Relaxed structures from a DFT study of interstitial H in amorphous In-Ga-Zn oxide (In:Ga:Zn = 2:3:1)

They can include metastable forms and reference structures, such as a clean host or a free molecule. Learned potentials proposed many of the starting structures, and made any amorphous part.

A periodic cell (Ga36HIn24O102Zn12, charge -1), relaxed in r2SCAN:
175
Lattice="12.983 0 0 0 12.983 0 0 0 12.983" pbc="T T T"
H 2.585 7.472 0.021
Ga 9.192 4.418 0.124
O 8.789 10.302 0.051
Ga 4.886 12.494 0.233
In 2.015 10.171 0.258
O 5.531 9.607 0.485
O 0.773 12.186 0.503
Ga 9.942 8.998 0.566
In 7.678 1.101 0.755
O 3.445 11.558 0.84
Ga 6.297 5.662 0.877
Zn 7.153 10.47 0.916
O 6.53 12.341 0.961
Ga 4.751 2.892 1.059
Ga 12.202 5.324 1.05
Zn 1.903 3.612 1.152
O 12.732 7.185 1.243
O 11.68 2.156 1.301
O 8.819 3.038 1.32
O 3.05 8.54 1.351
O 4.329 0.94 1.485
O 11.294 9.814 1.575
In 2.288 0.017 1.749
Zn 12.284 11.483 1.716
Ga 4.844 8.554 1.816
O 9.365 0.203 1.921
O 6.018 4.223 1.99
O 5.942 7.064 1.981
O 9.15 8.076 1.952
Ga 10.114 1.916 2.109
In 1.885 6.866 2.121
O 0.801 9.999 2.066
O 1.573 1.866 2.199
O 0.998 4.961 2.297
O 3.605 3.467 2.492
Ga 12.319 8.57 2.501
Ga 12.784 1.704 2.666
O 11.349 5.114 2.704
O 6.916 1.608 2.756
O 7.753 10.607 2.882
Ga 5.441 0.648 2.988
O 12.455 12.928 3.104
In 7.721 3.489 3.283
Ga 9.017 11.992 3.268
O 3.444 6.569 3.416
Ga 9.281 9.159 3.423
O 8.317 5.464 3.471
In 4.66 4.877 3.618
Zn 7.076 6.97 3.558
O 0.793 7.955 3.616
O 5.233 9.105 3.574
O 2.304 12.005 3.642
Ga 12.808 4.52 3.675
Ga 1.571 10.22 3.698
O 9.671 2.481 3.797
O 5.214 11.976 3.77
In 10.113 6.294 3.934
Zn 2.581 2.442 3.956
O 11.043 8.212 3.961
Ga 6.287 10.523 4.013
O 10.116 10.712 3.979
O 12.78 2.8 4.126
O 4.256 1.235 4.37
O 8.195 8.2 4.632
O 8.421 12.951 4.732
O 6.27 3.861 4.842
O 0.144 10.694 4.809
Ga 3.665 12.459 4.801
O 5.678 6.406 4.935
In 4.058 7.906 4.94
O 2.611 9.473 5.007
O 0.403 5.515 5.124
Ga 9.675 1.293 5.184
O 3.479 3.839 5.176
In 0.096 12.835 5.155
Ga 0.899 7.303 5.317
Zn 11.42 9.866 5.28
O 1.671 1.259 5.408
O 10.77 5.297 5.643
O 6.857 10.644 5.778
O 11.106 0.347 5.85
In 5.2 2.394 5.955
O 2.508 6.875 6.168
Ga 7.476 12.328 6.242
O 8.928 2.483 6.361
Ga 2.839 5.055 6.383
Ga 6.273 5.233 6.353
In 7.113 8.485 6.422
O 12.953 8.482 6.401
O 3.64 11.825 6.48
Ga 9.977 3.971 6.62
O 6.378 0.774 6.651
Ga 12.653 4.761 6.662
O 5.019 8.604 6.724
In 1.446 10.126 6.676
O 10.601 10.569 6.946
Ga 1.815 2.18 7.019
O 11.672 3.273 7.033
O 0.553 11.908 7.068
O 1.489 4.045 7.175
O 7.348 6.528 7.171
O 3.661 1.852 7.338
O 4.429 5.431 7.315
O 6.33 3.543 7.435
Ga 10.576 12.375 7.4
O 8.732 12.712 7.556
Zn 4.554 10.337 7.76
Ga 3.896 0.104 7.865
O 12.79 6.094 7.935
In 7.824 1.759 8.03
Ga 12.209 7.83 7.999
O 10.383 7.906 8.007
O 9.29 4.688 8.092
O 2.747 9.462 8.145
O 7.954 9.256 8.204
O 0.751 1.552 8.348
Zn 9.025 6.543 8.261
In 4.099 7.488 8.347
Ga 9.767 9.624 8.281
O 5.195 12.024 8.643
Ga 0.637 12.684 8.731
O 11.598 0.049 8.755
In 11.755 2.177 8.808
In 5.122 4.214 9.022
O 2.559 12.705 9.05
O 12.838 9.081 9.17
O 9.618 2.116 9.282
O 5.18 9.222 9.373
O 2.329 7.088 9.633
In 0.736 5.451 9.696
O 5.096 6.214 9.741
O 6.906 1.216 9.813
Zn 8.917 4.139 9.847
Ga 6.982 9.452 9.774
O 10.093 10.415 9.869
O 12.47 3.785 9.987
In 1.797 9.124 10.009
Ga 6.194 12.558 10.096
O 4.378 2.65 10.181
O 6.944 4.17 10.211
O 9.124 6.236 10.333
O 0.509 11.644 10.301
O 2.403 4.532 10.52
O 7.311 11.151 10.493
Zn 3.3 11.866 10.519
O 12.367 6.566 10.849
In 11.918 10.047 10.866
In 6.981 6.152 11.021
Ga 9.757 1.738 11.102
Zn 6.177 2.537 11.08
O 6.978 8.24 11.145
Ga 2.84 2.833 11.17
O 11.609 1.605 11.315
In 3.554 6.118 11.315
O 3.12 10.166 11.322
Ga 10.583 6.631 11.384
O 4.842 12.688 11.408
O 1.29 1.825 11.524
In 9.225 11.521 11.46
Ga 12.812 3.036 11.627
O 9.381 3.441 11.597
In 4.84 8.709 11.638
In 12.862 12.974 11.789
O 0.668 9.243 11.898
O 8.757 0.517 11.981
O 10.765 8.377 12.019
O 11.259 11.623 12.111
Zn 0.174 7.454 12.341
O 5.294 5.595 12.357
O 2.069 6.646 12.85
O 6.141 2.266 12.935
O 3.352 3.29 12.879
O 0.238 4.181 12.967
O 10.666 5.54 12.953
O 7.887 5.666 12.97

A periodic cell (Ga36HIn24O102Zn12, charge -1), relaxed in HSE06:
175
Lattice="12.983 0 0 0 12.983 0 0 0 12.983" pbc="T T T"
O 0.213 4.154 0.017
H 2.589 7.483 0.034
O 8.788 10.321 0.026
Ga 9.182 4.418 0.127
Ga 4.887 12.517 0.216
In 2.023 10.161 0.253
O 5.528 9.594 0.48
O 0.761 12.195 0.51
Ga 9.948 9.035 0.557
In 7.677 1.092 0.746
O 3.425 11.587 0.774
Ga 6.282 5.669 0.874
Zn 7.151 10.469 0.901
O 6.533 12.341 0.915
Ga 12.19 5.324 1.048
Ga 4.759 2.885 1.067
Zn 1.907 3.6 1.168
O 12.72 7.172 1.24
O 11.667 2.125 1.342
O 8.815 3.039 1.323
O 3.053 8.546 1.35
O 4.334 0.928 1.492
O 11.31 9.81 1.583
In 2.288 0.008 1.74
Zn 12.315 11.47 1.749
Ga 4.845 8.552 1.816
O 9.345 0.207 1.937
O 9.126 8.118 1.917
O 6.007 4.234 1.989
O 5.949 7.072 1.977
Ga 10.094 1.914 2.126
In 1.888 6.876 2.119
O 0.821 9.991 2.062
O 1.578 1.845 2.201
O 1.033 4.971 2.304
O 3.622 3.439 2.51
Ga 12.299 8.542 2.5
O 6.907 1.615 2.738
Ga 12.793 1.693 2.682
O 11.378 5.108 2.715
O 7.733 10.62 2.875
Ga 5.44 0.656 2.995
O 12.48 12.922 3.134
In 7.706 3.495 3.272
Ga 8.999 11.982 3.267
O 3.457 6.571 3.391
Ga 9.262 9.137 3.416
O 8.336 5.46 3.476
In 4.647 4.865 3.621
Zn 7.078 6.951 3.56
O 0.766 7.931 3.602
O 5.204 9.117 3.574
O 2.34 11.984 3.618
Ga 12.849 4.524 3.669
Ga 1.569 10.227 3.696
O 9.641 2.48 3.808
O 5.233 11.982 3.768
O 11.008 8.179 3.948
Zn 2.59 2.424 3.965
In 10.137 6.243 3.959
Ga 6.284 10.513 4.015
O 10.093 10.691 3.965
O 12.812 2.81 4.122
O 4.269 1.226 4.387
O 8.135 8.238 4.621
O 8.428 12.942 4.737
O 6.271 3.85 4.835
O 0.141 10.694 4.805
Ga 3.681 12.449 4.787
O 5.66 6.383 4.922
In 4.054 7.894 4.93
O 2.575 9.434 5.002
O 0.369 5.527 5.133
Ga 9.663 1.293 5.191
O 3.493 3.837 5.186
In 0.089 12.829 5.177
Ga 0.902 7.305 5.308
Zn 11.403 9.886 5.265
O 1.66 1.243 5.411
O 10.753 5.295 5.68
O 11.099 0.34 5.842
O 6.842 10.652 5.782
In 5.21 2.396 5.966
O 2.509 6.856 6.128
Ga 7.471 12.331 6.238
Ga 6.268 5.237 6.343
O 8.952 2.47 6.396
Ga 2.852 5.052 6.39
In 7.103 8.49 6.427
O 12.964 8.473 6.406
O 3.641 11.814 6.46
O 6.41 0.798 6.647
Ga 9.983 3.966 6.659
Ga 12.666 4.762 6.677
O 5.014 8.582 6.713
In 1.443 10.109 6.673
O 10.595 10.569 6.946
Ga 1.82 2.173 7.012
O 11.68 3.285 7.061
O 7.358 6.531 7.136
O 0.554 11.886 7.067
O 1.497 4.035 7.153
O 3.661 1.829 7.322
O 4.423 5.45 7.327
O 6.318 3.57 7.424
Ga 10.573 12.375 7.394
O 8.733 12.702 7.551
Ga 3.876 0.084 7.849
Zn 4.543 10.331 7.752
In 7.851 1.73 8.043
O 12.802 6.09 7.956
Ga 12.22 7.827 8.001
O 10.397 7.907 8.012
O 9.286 4.691 8.116
O 2.738 9.462 8.139
O 7.96 9.238 8.203
O 0.754 1.543 8.334
Zn 9.027 6.546 8.261
Ga 9.77 9.618 8.28
In 4.114 7.493 8.357
O 5.197 12.033 8.618
O 11.602 0.062 8.731
Ga 0.634 12.681 8.723
In 11.771 2.177 8.816
In 5.155 4.244 9.022
O 2.552 12.682 9.035
O 12.849 9.064 9.186
O 9.636 2.111 9.297
O 5.184 9.226 9.352
O 2.333 7.092 9.604
In 0.727 5.464 9.725
O 5.11 6.222 9.735
O 6.895 1.222 9.802
Ga 6.977 9.457 9.766
Zn 8.917 4.151 9.871
O 10.101 10.416 9.86
O 12.495 3.773 9.993
In 1.81 9.108 10.005
Ga 6.187 12.56 10.075
O 4.369 2.718 10.179
O 6.948 4.187 10.225
O 0.492 11.672 10.302
O 9.12 6.252 10.35
O 7.318 11.163 10.458
Zn 3.288 11.883 10.53
O 2.38 4.582 10.582
O 12.36 6.551 10.882
In 11.926 10.056 10.853
In 6.976 6.164 11.037
Ga 9.779 1.744 11.114
Zn 6.163 2.547 11.076
O 6.959 8.248 11.131
Ga 2.843 2.879 11.186
O 11.627 1.603 11.334
In 3.564 6.167 11.316
O 3.107 10.17 11.304
Ga 10.574 6.644 11.405
In 9.225 11.526 11.439
O 4.844 12.699 11.389
O 1.313 1.84 11.522
Ga 12.835 3.03 11.633
O 9.401 3.442 11.608
In 4.828 8.709 11.638
In 12.849 12.965 11.801
O 0.673 9.257 11.888
O 8.774 0.519 11.978
O 10.771 8.39 12.021
O 11.251 11.617 12.081
Zn 0.175 7.476 12.348
O 5.292 5.595 12.352
O 6.139 2.251 12.934
O 3.359 3.281 12.901
O 2.065 6.667 12.865
O 10.649 5.546 12.968
O 7.873 5.656 12.972

A periodic cell (Ga36HIn24O102Zn12, charge -1), relaxed in r2SCAN:
175
Lattice="12.983 0 0 0 12.983 0 0 0 12.983" pbc="T T T"
O 0.208 4.145 0
O 7.891 5.69 0.02
Ga 9.193 4.422 0.159
Ga 4.898 12.559 0.208
In 1.975 10.153 0.27
O 5.572 9.615 0.495
O 0.714 12.197 0.517
Ga 9.919 8.976 0.579
O 3.411 11.625 0.691
In 7.681 1.139 0.778
Ga 6.299 5.689 0.925
O 6.566 12.359 0.855
Zn 7.175 10.523 0.977
Ga 4.737 2.916 1.073
Zn 1.904 3.684 1.118
Ga 12.233 5.359 1.055
O 12.673 7.225 1.195
O 11.671 2.196 1.356
O 8.817 3.047 1.363
O 4.351 0.955 1.496
O 3.06 8.761 1.557
O 11.196 9.855 1.606
In 2.287 0.022 1.704
Zn 12.245 11.511 1.755
Ga 4.868 8.613 1.863
O 9.367 0.205 1.952
O 6.015 4.24 2.019
In 1.988 6.942 1.976
O 5.954 7.103 2.012
O 9.099 8.097 1.973
O 0.708 10.027 2.039
O 1.586 1.869 2.114
Ga 10.115 1.917 2.155
O 1.026 5.051 2.254
O 3.589 3.486 2.502
Ga 12.311 8.58 2.454
Ga 12.824 1.735 2.666
O 11.384 5.099 2.724
O 6.918 1.614 2.786
O 7.753 10.666 2.898
Ga 5.409 0.711 3.042
O 12.405 12.982 3.137
In 7.714 3.503 3.321
Ga 9.035 12.012 3.322
O 3.455 6.597 3.403
O 8.33 5.475 3.495
Ga 9.317 9.159 3.451
Ga 12.904 4.588 3.649
In 4.639 4.893 3.638
Zn 7.093 6.991 3.584
O 0.829 7.989 3.554
O 5.298 9.12 3.629
Ga 1.582 10.151 3.643
O 2.31 11.958 3.563
O 9.694 2.501 3.842
O 5.186 12.023 3.788
Zn 2.477 2.501 3.949
In 10.145 6.278 3.945
O 11.057 8.209 3.943
Ga 6.281 10.589 4.042
O 10.117 10.719 4.036
O 0.097 2.867 4.104
O 4.205 1.28 4.385
O 8.217 8.214 4.659
O 0.171 10.686 4.782
Ga 3.573 12.512 4.787
O 8.418 12.975 4.768
O 6.253 3.875 4.867
O 5.681 6.421 4.975
In 4.068 7.913 4.951
O 2.611 9.455 4.998
O 0.38 5.576 5.13
Ga 9.661 1.315 5.23
O 3.46 3.862 5.197
In 0.061 12.801 5.166
Ga 0.927 7.352 5.263
Zn 11.457 9.857 5.305
O 1.693 1.156 5.416
O 10.759 5.336 5.695
O 6.849 10.677 5.805
O 11.097 0.374 5.892
In 5.158 2.423 5.981
O 2.503 6.891 6.16
Ga 7.458 12.359 6.276
O 8.9 2.522 6.381
Ga 2.811 5.075 6.406
Ga 6.259 5.247 6.394
In 7.097 8.489 6.414
O 12.957 8.497 6.385
O 3.565 11.815 6.454
Ga 9.963 3.999 6.649
O 6.376 0.823 6.658
Ga 12.635 4.789 6.654
In 1.479 10.154 6.652
O 5.011 8.616 6.773
Ga 1.788 2.162 6.995
O 11.658 3.287 7.024
O 10.592 10.581 6.953
O 1.457 4.027 7.143
O 0.474 11.867 7.086
O 7.335 6.546 7.204
O 3.624 1.837 7.345
O 4.374 5.47 7.385
Ga 10.559 12.381 7.428
O 6.269 3.587 7.471
O 8.72 12.742 7.584
Ga 3.839 0.082 7.848
Zn 4.531 10.338 7.767
In 7.803 1.804 8.046
O 12.806 6.097 7.953
Ga 12.209 7.828 7.978
O 10.375 7.901 7.998
O 9.274 4.699 8.128
O 7.947 9.277 8.189
O 2.74 9.471 8.157
O 0.72 1.529 8.318
Zn 9.011 6.553 8.29
Ga 9.773 9.621 8.278
In 4.074 7.497 8.402
O 5.195 12.035 8.586
Ga 0.588 12.666 8.738
O 11.568 0.058 8.795
In 11.748 2.191 8.802
O 2.516 12.663 9.036
In 5.061 4.27 9.083
O 12.78 9.085 9.17
O 9.617 2.139 9.3
O 5.184 9.233 9.454
In 0.751 5.456 9.72
O 2.326 7.141 9.699
Ga 6.955 9.582 9.702
O 6.91 1.241 9.827
O 5.126 6.283 9.819
Zn 8.906 4.143 9.88
O 10.047 10.404 9.88
O 12.482 3.778 9.996
In 1.729 9.176 10
Ga 6.135 12.611 10.064
O 4.378 2.638 10.18
O 6.923 4.168 10.222
O 0.477 11.625 10.314
O 9.101 6.237 10.375
O 2.477 4.567 10.464
O 7.279 11.224 10.474
Zn 3.201 11.949 10.595
O 12.373 6.574 10.859
In 11.85 9.967 10.912
Ga 9.751 1.741 11.116
Zn 6.159 2.543 11.095
In 6.963 6.115 11.061
O 7.171 8.346 11.129
Ga 2.841 2.862 11.163
O 11.6 1.597 11.348
O 3.049 10.208 11.314
Ga 10.604 6.613 11.411
O 4.801 12.749 11.375
O 1.308 1.827 11.497
In 3.499 6.192 11.467
In 9.187 11.524 11.469
Ga 12.822 3.013 11.633
O 9.333 3.43 11.633
In 4.703 8.802 11.69
H 7.76 8.752 11.812
In 12.801 12.934 11.795
O 0.626 9.227 11.906
O 8.768 0.517 12.012
O 10.685 8.368 12.005
O 11.197 11.576 12.134
Zn 0.387 7.351 12.317
O 5.306 5.639 12.398
O 8.611 10.048 12.82
O 3.366 3.326 12.869
O 2.049 6.536 12.9
O 6.138 2.293 12.953
O 10.667 5.527 12.973

A periodic cell (Ga36HIn24O102Zn12, charge -1), relaxed in HSE06:
175
Lattice="12.983 0 0 0 12.983 0 0 0 12.983" pbc="T T T"
O 0.191 4.121 0.018
O 10.652 5.529 0.008
O 7.876 5.673 0.023
Ga 9.185 4.419 0.164
Ga 4.896 12.576 0.194
In 1.982 10.142 0.265
O 5.567 9.609 0.491
O 0.7 12.199 0.524
Ga 9.924 9.019 0.568
O 3.39 11.649 0.637
In 7.679 1.129 0.773
O 6.566 12.361 0.811
Ga 6.286 5.701 0.923
Zn 7.17 10.522 0.967
Ga 4.743 2.909 1.08
Zn 1.906 3.671 1.117
Ga 12.227 5.348 1.054
O 12.653 7.208 1.19
O 11.658 2.193 1.415
O 8.811 3.044 1.368
O 4.353 0.944 1.5
O 3.068 8.751 1.524
O 11.222 9.848 1.606
In 2.286 0.009 1.694
Zn 12.274 11.499 1.795
O 9.064 8.153 1.934
Ga 4.869 8.61 1.862
O 9.35 0.212 1.973
O 6.001 4.254 2.017
In 1.997 6.946 1.966
O 5.967 7.115 2.01
O 0.732 10.014 2.04
O 1.589 1.846 2.091
Ga 10.094 1.919 2.181
O 1.053 5.06 2.248
Ga 12.303 8.554 2.448
O 3.6 3.465 2.517
Ga 12.842 1.726 2.68
O 11.415 5.077 2.738
O 6.904 1.621 2.77
O 7.714 10.689 2.896
Ga 5.401 0.719 3.05
O 12.431 12.982 3.166
In 7.696 3.509 3.307
Ga 9.008 12.001 3.324
O 3.476 6.601 3.373
Ga 9.299 9.132 3.446
O 8.351 5.472 3.491
O 0.807 7.959 3.535
O 2.333 11.947 3.546
Ga 12.95 4.594 3.644
In 4.627 4.883 3.641
Zn 7.097 6.973 3.587
O 5.256 9.137 3.628
Ga 1.577 10.168 3.648
O 5.184 12.039 3.802
O 9.659 2.502 3.861
O 11.022 8.172 3.923
Zn 2.473 2.504 3.952
In 10.174 6.223 3.963
Ga 6.259 10.59 4.047
O 10.091 10.697 4.015
O 0.184 2.877 4.092
O 4.212 1.288 4.399
O 8.162 8.247 4.651
O 0.16 10.688 4.778
Ga 3.563 12.531 4.788
O 8.423 12.966 4.777
O 6.259 3.867 4.856
In 4.061 7.902 4.942
O 5.664 6.402 4.964
O 2.569 9.418 4.997
O 0.341 5.589 5.136
Ga 9.648 1.313 5.241
O 3.48 3.868 5.21
Ga 0.926 7.354 5.249
In 0.056 12.795 5.189
Zn 11.438 9.869 5.289
O 1.697 1.122 5.422
O 10.741 5.329 5.724
O 6.828 10.687 5.809
O 11.091 0.368 5.885
In 5.173 2.428 5.992
O 2.5 6.871 6.114
Ga 7.449 12.361 6.274
O 8.926 2.506 6.425
Ga 2.825 5.075 6.417
Ga 6.259 5.256 6.381
In 7.085 8.496 6.418
O 12.96 8.486 6.384
O 3.56 11.811 6.441
O 6.409 0.848 6.661
Ga 9.969 3.992 6.686
Ga 12.65 4.787 6.669
In 1.467 10.132 6.654
O 5.005 8.598 6.763
Ga 1.8 2.153 6.986
O 11.669 3.294 7.041
O 10.587 10.58 6.95
O 1.465 4.016 7.116
O 0.474 11.844 7.088
O 7.349 6.551 7.171
O 3.629 1.818 7.331
O 4.359 5.499 7.408
Ga 10.56 12.378 7.422
O 6.255 3.624 7.453
O 8.722 12.726 7.579
Ga 3.821 0.066 7.839
Zn 4.519 10.334 7.758
O 12.82 6.092 7.97
Ga 12.216 7.821 7.978
O 10.386 7.902 8.003
In 7.84 1.759 8.066
O 9.288 4.702 8.156
O 7.951 9.266 8.184
O 2.729 9.472 8.152
O 0.72 1.518 8.294
Zn 9.012 6.554 8.292
Ga 9.774 9.615 8.273
In 4.096 7.504 8.423
O 5.193 12.043 8.566
Ga 0.588 12.663 8.731
O 11.572 0.07 8.774
In 11.764 2.19 8.801
O 2.51 12.652 9.029
In 5.102 4.304 9.08
O 12.792 9.066 9.182
O 9.639 2.129 9.321
O 5.19 9.243 9.435
In 0.737 5.463 9.749
O 2.338 7.148 9.684
Ga 6.957 9.584 9.694
O 6.898 1.242 9.819
O 5.158 6.294 9.816
Zn 8.909 4.15 9.905
O 10.054 10.404 9.867
O 12.502 3.759 9.998
In 1.74 9.162 9.998
Ga 6.125 12.611 10.048
O 4.378 2.707 10.175
O 6.933 4.181 10.238
O 0.463 11.647 10.314
O 9.096 6.248 10.394
O 7.285 11.234 10.438
O 2.451 4.609 10.512
Zn 3.183 11.968 10.609
O 12.361 6.558 10.883
In 11.852 9.961 10.9
Ga 9.78 1.745 11.135
Zn 6.15 2.553 11.093
In 6.962 6.126 11.076
O 7.18 8.357 11.119
Ga 2.852 2.905 11.172
O 3.035 10.213 11.301
O 11.623 1.586 11.38
Ga 10.593 6.621 11.435
In 9.184 11.529 11.443
O 4.799 12.757 11.36
O 1.343 1.843 11.49
In 3.499 6.231 11.477
Ga 12.852 2.999 11.633
O 9.357 3.428 11.646
In 4.687 8.809 11.692
H 7.76 8.767 11.799
In 12.779 12.907 11.808
O 0.63 9.236 11.898
O 8.789 0.517 12.014
O 10.688 8.38 12.006
O 11.184 11.559 12.104
Zn 0.38 7.366 12.325
O 5.302 5.659 12.395
O 8.614 10.078 12.801
O 3.381 3.331 12.882
O 2.04 6.543 12.902
O 6.137 2.279 12.955

A periodic cell (Ga36In24O102Zn12), relaxed in r2SCAN:
174
Lattice="12.983 0 0 0 12.983 0 0 0 12.983" pbc="T T T"
O 8.635 10.211 0.037
O 0.252 4.249 0.104
Ga 9.003 4.335 0.086
O 2.98 11.754 0.059
Ga 4.757 12.45 0.064
In 2.115 9.805 0.251
Ga 9.826 8.968 0.612
O 5.33 9.624 0.641
In 7.61 1.014 0.726
O 6.433 12.27 0.722
O 0.278 12.621 0.802
Ga 6.282 6.044 0.873
Ga 4.902 3.102 1.002
Ga 12.023 5.336 0.992
Zn 7.045 10.434 0.999
Zn 2.017 3.63 1.207
O 12.656 7.117 1.176
O 8.771 2.988 1.333
O 4.207 0.762 1.356
O 11.655 2.298 1.391
In 2.168 0 1.549
O 11.164 9.815 1.612
O 9.297 0.171 1.922
O 6.008 4.502 1.852
O 0.672 10.016 1.905
Zn 12.176 11.482 1.935
In 2.046 6.952 2.01
O 6.382 7.422 2.009
O 9.201 7.978 2.022
O 3.017 8.995 1.973
Ga 10.104 1.848 2.12
Ga 4.837 8.48 2.094
O 1.601 1.884 2.153
Ga 12.299 8.543 2.392
O 3.796 3.293 2.482
O 1.469 5.017 2.477
O 6.739 1.673 2.612
Ga 12.811 1.715 2.667
O 11.507 5.081 2.743
Ga 5.264 0.705 2.904
O 7.753 10.608 2.888
O 3.882 6.771 3.031
O 12.199 0.077 3.28
In 7.76 3.444 3.25
Ga 9.044 11.934 3.284
O 2.397 11.86 3.352
O 0.832 7.96 3.47
Ga 9.391 9.081 3.478
Ga 1.727 10.025 3.451
Ga 0.093 4.59 3.599
In 4.662 4.848 3.596
O 8.427 5.385 3.604
Zn 7.235 6.926 3.631
O 5.219 12.014 3.724
O 9.666 2.406 3.818
O 5.357 9.091 3.798
Zn 2.45 2.422 3.979
In 10.256 6.204 4.032
O 11.132 8.155 3.967
O 10.162 10.676 4.018
O 0.162 2.874 4.1
Ga 6.311 10.6 4.055
O 4.157 1.213 4.352
O 8.325 8.15 4.721
O 0.282 10.666 4.68
Ga 3.563 12.416 4.668
O 6.329 3.757 4.76
O 8.445 12.889 4.752
O 2.615 9.327 4.934
O 5.69 6.288 4.963
In 4.124 7.849 5.003
O 0.225 5.631 5.109
Ga 9.697 1.212 5.207
O 3.507 3.835 5.151
Ga 0.906 7.362 5.198
In 0.027 12.736 5.199
Zn 11.569 9.846 5.282
O 1.663 1.06 5.422
O 10.727 5.239 5.814
O 2.522 6.731 5.838
O 6.873 10.627 5.813
In 5.179 2.337 5.932
O 11.117 0.354 6.006
Ga 6.515 5.12 6.221
O 3.476 11.698 6.329
Ga 7.495 12.288 6.283
O 8.916 2.384 6.389
Ga 2.756 4.981 6.384
O 0.048 8.509 6.369
In 7.09 8.452 6.384
O 6.47 0.807 6.637
Ga 12.589 4.74 6.625
In 1.626 10.191 6.56
Ga 9.97 3.839 6.715
O 5.022 8.487 6.848
O 10.661 10.516 6.949
Ga 1.8 2.05 6.996
O 1.388 3.901 7.008
O 7.408 6.48 7.101
O 0.459 11.771 7.125
O 11.669 3.236 7.168
O 3.648 1.691 7.306
O 6.1 3.677 7.347
Ga 10.643 12.296 7.503
O 8.77 12.59 7.619
O 3.97 5.47 7.662
Ga 3.86 12.893 7.759
O 12.854 6.072 7.928
O 10.419 7.822 7.917
Ga 12.253 7.819 7.919
Zn 4.555 10.18 7.886
In 7.934 1.585 8.079
O 9.068 4.55 8.073
Zn 9.108 6.437 8.143
O 2.729 9.308 8.149
O 7.954 9.169 8.153
Ga 9.772 9.531 8.206
O 0.851 1.441 8.432
O 5.328 11.908 8.358
In 4.003 7.414 8.523
Ga 0.723 12.564 8.779
In 11.856 2.087 8.902
O 11.678 12.918 8.895
In 4.982 4.238 9.034
O 2.642 12.328 8.971
O 12.752 9.038 9.195
O 9.691 2.015 9.316
O 5.208 9.082 9.506
In 0.664 5.431 9.737
Ga 7.046 9.413 9.719
O 6.854 1.121 9.775
Zn 8.846 4.058 9.853
O 2.286 7.071 9.893
O 9.943 10.229 9.861
O 4.978 6.179 10.035
In 1.709 9.098 10.011
Ga 6.06 12.466 9.962
O 12.501 3.706 10.113
O 4.344 2.642 10.217
O 6.841 4.167 10.178
O 9.127 6.16 10.264
O 7.216 11.108 10.449
O 2.328 4.495 10.512
O 0.792 11.718 10.501
Zn 2.907 11.812 10.83
In 7 6.178 10.868
O 12.31 6.524 10.925
In 11.72 9.773 10.921
Zn 6.169 2.462 11.003
Ga 9.79 1.669 11.143
O 7.111 8.248 11.149
Ga 2.862 2.877 11.245
O 4.714 12.59 11.221
O 11.64 1.585 11.425
Ga 10.518 6.569 11.402
O 3.234 9.71 11.375
In 9.092 11.431 11.435
O 9.225 3.337 11.585
In 3.377 5.944 11.594
In 5.108 8.76 11.74
O 1.416 1.891 11.787
Ga 12.875 3 11.784
O 0.573 9.252 11.874
In 12.687 12.822 11.868
O 8.761 0.452 11.991
O 11.13 11.467 11.969
O 10.595 8.294 12.056
Zn 0.332 7.366 12.324
O 5.065 6.734 12.614
O 3.527 3.796 12.819
O 7.671 5.557 12.786
O 6.118 2.273 12.88
O 2.189 7.067 12.905
O 10.481 5.455 12.952
